Relaxed point defects in Si3N4 (P63/m)

Each is one defect in a periodic cell, named by the atoms that it adds and removes. Nearby atoms may have rearranged, and its site needn't be the most stable one. Unless it was free, the lattice is the bulk crystal's, which may come from another functional.

Sb in place of one Si atom (N48SbSi35, charge -1), relaxed in HSE06:
84
Lattice="3.8028 -6.5866 5.8114 -7.6056 0 5.8114 -3.8028 -6.5866 -5.8114" pbc="T T T"
N -2.795 -8.745 -2.171
N -2.381 -4.572 -2.202
N -6.309 -6.402 -2.136
N -1.081 -11.169 -0.791
Si -3.604 -9.224 -0.709
N -5.196 -8.529 -0.721
N -8.993 -6.761 -0.717
N -1.459 -6.761 -0.725
Si -6.177 -5.423 -0.714
Si -1.589 -5.051 -0.728
N -4.76 -4.443 -0.733
N -1.378 -1.92 -0.723
Sb -0.13 -12.174 0.727
N -7.607 -8.762 0.73
N -2.821 -8.719 0.731
N 0.003 -8.677 0.74
Si -6.019 -8.086 0.742
Si -1.336 -7.762 0.733
Si -8.972 -7.715 0.742
N -6.185 -6.361 0.744
N -2.401 -4.562 0.727
Si -3.994 -3.904 0.715
N -3.819 -2.184 0.729
Si -2.24 -1.512 0.725
Si -2.558 -12.012 2.243
Si -5.445 -11.625 2.195
N -3.868 -10.93 2.195
Si -3.605 -9.215 2.176
N -5.201 -8.535 2.196
N -8.989 -6.768 2.202
N -1.467 -6.761 2.186
Si -6.173 -5.421 2.198
Si 1.382 -5.422 2.166
Si -1.594 -5.055 2.182
Si -9.069 -5.016 2.201
N -4.78 -4.41 2.173
N -0.003 -4.37 2.185
N -7.507 -4.344 2.222
Si 0.211 -2.66 2.186
Si -7.383 -2.621 2.19
N -1.376 -1.923 2.179
N -1.064 -11.179 2.26
Si -0.199 -10.521 3.58
N -7.622 -8.782 3.65
N -0.023 -8.804 3.646
N -2.78 -8.739 3.624
Si 1.56 -8.119 3.605
Si -1.374 -7.724 3.612
N -6.187 -6.369 3.646
N 1.278 -6.41 3.593
N -2.437 -4.582 3.634
Si -4.016 -3.891 3.632
N -3.817 -2.184 3.618
Si -2.233 -1.515 3.642
Si -5.178 -1.124 3.643
N -6.222 -11.185 3.675
Si -7.831 -10.5 3.701
Si -6.029 -8.104 3.666
Si -8.988 -7.726 3.662
N -6.585 -2.127 3.652
Si 1.239 -5.436 5.024
Si -5.273 -11.596 5.084
N -3.708 -10.931 5.063
Si -3.58 -9.209 5.085
N -5.161 -8.537 5.092
N -1.418 -6.77 5.082
Si -6.215 -5.411 5.098
Si -1.639 -5.048 5.089
N -7.603 -4.365 5.09
N -4.828 -4.367 5.08
N -0.067 -4.348 5.083
Si -7.397 -2.651 5.094
N -5.999 -11.129 6.55
N -2.774 -8.725 6.544
Si -6.08 -8.114 6.543
Si -1.381 -7.711 6.539
N 1.267 -6.359 6.543
N -6.114 -6.332 6.533
N -2.468 -4.61 6.547
N -6.566 -2.175 6.548
Si -4.044 -3.889 6.558
N -5.157 -8.526 7.998
N -1.416 -6.762 7.998
N -4.821 -4.39 8.023

Sb in place of one Si atom (N48SbSi35, charge -2, atomic moments summing to 0.5 μB), relaxed in HSE06:
84
Lattice="3.8028 -6.5866 5.8114 -7.6056 0 5.8114 -3.8028 -6.5866 -5.8114" pbc="T T T"
N -2.799 -8.727 -2.179
N -6.285 -6.403 -2.155
N -2.396 -4.577 -2.201
N -1.142 -11.047 -0.775
Si -3.589 -9.241 -0.715
N -5.186 -8.536 -0.729
N -8.935 -6.781 -0.72
N -1.454 -6.761 -0.727
Si -6.181 -5.426 -0.728
Si -1.596 -5.05 -0.735
N -4.767 -4.44 -0.734
N -1.39 -1.949 -0.72
N -7.586 -8.779 0.724
N -2.826 -8.71 0.729
N 0.015 -8.653 0.746
Si -6.002 -8.091 0.737
Si -1.336 -7.764 0.732
Si -8.941 -7.726 0.742
N -6.174 -6.366 0.737
N -2.405 -4.574 0.728
Si -3.999 -3.912 0.71
N -3.826 -2.191 0.73
Si -2.249 -1.515 0.724
Sb -0.065 -12.347 0.755
Si -2.527 -11.987 2.227
Si -5.454 -11.636 2.2
N -1.119 -11.07 2.237
N -3.882 -10.945 2.188
Si -3.595 -9.236 2.174
N -5.19 -8.537 2.195
N -8.912 -6.785 2.203
N -1.469 -6.762 2.188
Si -6.185 -5.427 2.196
Si 1.395 -5.417 2.178
Si -1.589 -5.056 2.182
Si -9.097 -5.037 2.199
N -7.52 -4.356 2.233
N -4.787 -4.415 2.172
N 0.002 -4.369 2.187
Si 0.214 -2.655 2.183
Si -7.388 -2.637 2.194
N -1.39 -1.96 2.172
Si -0.225 -10.517 3.553
N -7.609 -8.782 3.649
N -2.788 -8.737 3.627
Si 1.56 -8.115 3.612
Si -1.377 -7.73 3.613
N -6.175 -6.371 3.649
N 1.298 -6.403 3.605
N -2.44 -4.595 3.634
Si -4.015 -3.897 3.628
N -3.809 -2.193 3.61
Si -2.225 -1.516 3.635
Si -5.17 -1.134 3.643
N -6.238 -11.196 3.671
Si -7.854 -10.5 3.73
N -0.021 -8.797 3.653
Si -6.023 -8.109 3.664
Si -8.973 -7.731 3.66
N -6.582 -2.135 3.653
Si 1.28 -5.406 5.036
Si -5.302 -11.617 5.083
N -3.722 -10.946 5.051
Si -3.584 -9.227 5.083
N -5.156 -8.535 5.094
N -1.431 -6.781 5.084
Si -6.214 -5.411 5.1
Si -1.637 -5.059 5.091
N -7.603 -4.367 5.094
N -4.827 -4.366 5.077
N -0.076 -4.359 5.083
Si -7.397 -2.65 5.096
N -5.992 -11.151 6.549
N -2.779 -8.742 6.545
Si -6.071 -8.106 6.546
Si -1.388 -7.721 6.539
N 1.272 -6.366 6.542
N -6.098 -6.324 6.538
N -2.473 -4.631 6.545
N -6.553 -2.176 6.545
Si -4.038 -3.899 6.559
N -5.153 -8.523 8.003
N -1.426 -6.775 7.998
N -4.818 -4.382 8.019

Sb in place of one Si atom (N48SbSi35, charge -3), loosely relaxed in HSE06:
84
Lattice="3.8028 -6.5866 5.8114 -7.6056 0 5.8114 -3.8028 -6.5866 -5.8114" pbc="T T T"
N -2.826 -8.591 -2.259
N -2.397 -4.592 -2.206
N -6.291 -6.435 -2.134
N -1.598 -10.543 -1.015
Si -3.267 -9.456 -0.775
N -4.782 -4.443 -0.752
N -5.103 -8.611 -0.737
N -8.997 -6.772 -0.727
N -1.432 -6.757 -0.724
Si -6.195 -5.443 -0.726
Si -1.595 -5.055 -0.734
N -1.39 -1.958 -0.708
N -7.562 -8.763 0.688
N -2.789 -8.723 0.742
N 0.038 -8.646 0.732
Si -5.939 -8.122 0.682
Si -1.321 -7.768 0.736
Si -8.929 -7.719 0.737
N -6.152 -6.38 0.73
N -2.409 -4.586 0.727
Si -4.007 -3.928 0.698
N -3.843 -2.211 0.717
Si -2.267 -1.538 0.743
Sb -0.094 -12.455 0.83
Si -2.562 -12.03 2.246
Si -5.498 -11.635 2.216
N -1.117 -11.137 2.216
N -3.906 -10.962 2.223
Si -3.591 -9.252 2.152
N -5.173 -8.537 2.185
N -8.827 -6.762 2.182
N -1.444 -6.761 2.195
Si -6.189 -5.439 2.186
Si 1.419 -5.39 2.203
Si -9.103 -5.042 2.18
Si -1.577 -5.049 2.192
N -7.523 -4.361 2.225
N -4.793 -4.419 2.16
N 0.014 -4.355 2.206
Si -7.385 -2.648 2.188
Si 0.212 -2.623 2.166
N -1.424 -2.024 2.169
Si -0.226 -10.536 3.533
N -2.777 -8.775 3.615
N -0.013 -8.806 3.634
N -7.589 -8.716 3.608
Si -6.001 -8.088 3.643
Si 1.576 -8.116 3.615
Si -8.965 -7.683 3.63
Si -1.382 -7.747 3.611
N 1.406 -6.398 3.628
N -2.451 -4.619 3.635
Si -4.014 -3.897 3.614
N -3.803 -2.194 3.608
N -6.582 -2.149 3.647
Si -5.169 -1.142 3.642
N -6.325 -11.185 3.687
Si -7.935 -10.393 3.699
N -6.146 -6.356 3.653
Si -2.178 -1.562 3.675
Si -5.356 -11.603 5.087
N -3.751 -10.962 5.056
Si -3.584 -9.243 5.074
N -5.144 -8.525 5.083
N -1.472 -6.815 5.079
Si -6.204 -5.406 5.106
Si 1.389 -5.405 5.083
Si -1.649 -5.085 5.101
N -0.094 -4.473 5.132
N -7.604 -4.373 5.094
N -4.829 -4.357 5.061
Si -7.392 -2.659 5.093
N -2.782 -8.761 6.54
Si -6.053 -8.092 6.542
Si -1.396 -7.73 6.539
N -2.496 -4.652 6.549
Si -4.033 -3.878 6.53
N -6.532 -2.195 6.523
N -6.04 -11.173 6.556
N 1.213 -6.409 6.59
N -6.081 -6.31 6.554
N -5.148 -8.536 7.999
N -1.457 -6.78 8.003
N -4.814 -4.342 7.976
